Relaxed crystal structures

CsGeI2Cl (Cm), relaxed in HSEsol:
{"group": "Cm", "cell": {"a": 8.606, "b": 8.325, "c": 5.454, "beta": 90.53}, "sites": [["Cs", "2a", 0, 0, 0], ["Ge", "2a", 0.4557, 0, 0.5454], ["I", "4b", 0.2429, 0.2498, 0.4994], ["Cl", "2a", 0.4591, 0, 0.9665]]}

CsGeCl3 (R3m), relaxed in HSEsol:
{"group": "R3m", "cell": {"a": 7.612, "c": 9.319}, "sites": [["Cs", "3a", 0, 0, 0], ["Ge", "3a", 0, 0, 0.4867], ["Cl", "9b", 0.1506, 0.8494, 0.3499]]}

RbGeCl3 (P21/m), relaxed in HSEsol:
{"group": "P2_1/m", "cell": {"a": 5.711, "b": 6.946, "c": 8.413, "beta": 114.6}, "sites": [["Rb", "2e", 0.3809, 0.25, 0.7045], ["Ge", "2e", 0.0416, 0.25, 0.1193], ["Cl", "2e", 0.4471, 0.25, 0.1194], ["Cl", "4f", 0.1354, 0.0064, 0.3221]]}

NaGeCl3 (P63), relaxed in HSEsol:
{"group": "P6_3", "cell": {"a": 6.738, "c": 7.014}, "sites": [["Na", "2a", 0, 0, 0.065], ["Ge", "2b", "1/3", "2/3", -0.0043], ["Cl", "6c", 0.2878, 0.3494, 0.82]]}

RbGeCl3 (Ama2), relaxed in HSEsol:
{"group": "Ama2", "cell": {"a": 6.959, "b": 15.609, "c": 5.719}, "sites": [["Rb", "4b", 0.25, 0.3504, 0.97], ["Ge", "4b", 0.25, 0.0642, -0.0027], ["Cl", "4b", 0.25, 0.0642, 0.4036], ["Cl", "8c", 0.0063, 0.1635, 0.9681]]}

CsGeCl3 (Ama2), relaxed in HSEsol:
{"group": "Ama2", "cell": {"a": 7.107, "b": 16.26, "c": 5.958}, "sites": [["Cs", "4b", 0.25, 0.3531, 0.97], ["Ge", "4b", 0.25, 0.067, 0.0024], ["Cl", "4b", 0.25, 0.0687, 0.3917], ["Cl", "8c", 0.011, 0.1616, 0.9684]]}

CsGeCl3 (Pm), relaxed in HSEsol:
{"group": "Pm", "cell": {"a": 5.956, "b": 7.08, "c": 8.412, "beta": 106}, "sites": [["Cs", "1a", 0, 0, 0], ["Cs", "1b", 0.3375, 0.5, 0.5871], ["Ge", "1a", 0.7488, 0, 0.4201], ["Ge", "1b", 0.5168, 0.5, 0.1586], ["Cl", "1a", 0.3578, 0, 0.4132], ["Cl", "1b", 0.123, 0.5, 0.1474], ["Cl", "2c", 0.4871, 0.2602, 0.9699], ["Cl", "2c", 0.849, 0.2387, 0.6121]]}

CsGeCl3 (R3m), relaxed in HSEsol:
{"group": "R3m", "cell": {"a": 7.11, "c": 11.813}, "sites": [["Cs", "3a", 0, 0, 0], ["Ge", "3a", 0, 0, 0.6717], ["Cl", "9b", 0.1735, 0.8265, 0.2414]]}

CsGeCl3 (P63mc), relaxed in HSEsol:
{"group": "P6_3mc", "cell": {"a": 7.15, "c": 7.808}, "sites": [["Cs", "2b", "1/3", "2/3", 0.62], ["Ge", "2a", 0, 0, 0.4083], ["Cl", "6c", 0.162, 0.838, 0.2525]]}

CsGeCl3 (Cmc21), relaxed in HSEsol:
{"group": "Cmc2_1", "cell": {"a": 7.184, "b": 11.847, "c": 8}, "sites": [["Cs", "4a", 0, 0.1711, 0], ["Ge", "4a", 0, 0.4748, 0.2276], ["Cl", "4a", 0, 0.3367, 0.4422], ["Cl", "8b", 0.2406, 0.4231, 0.8461]]}
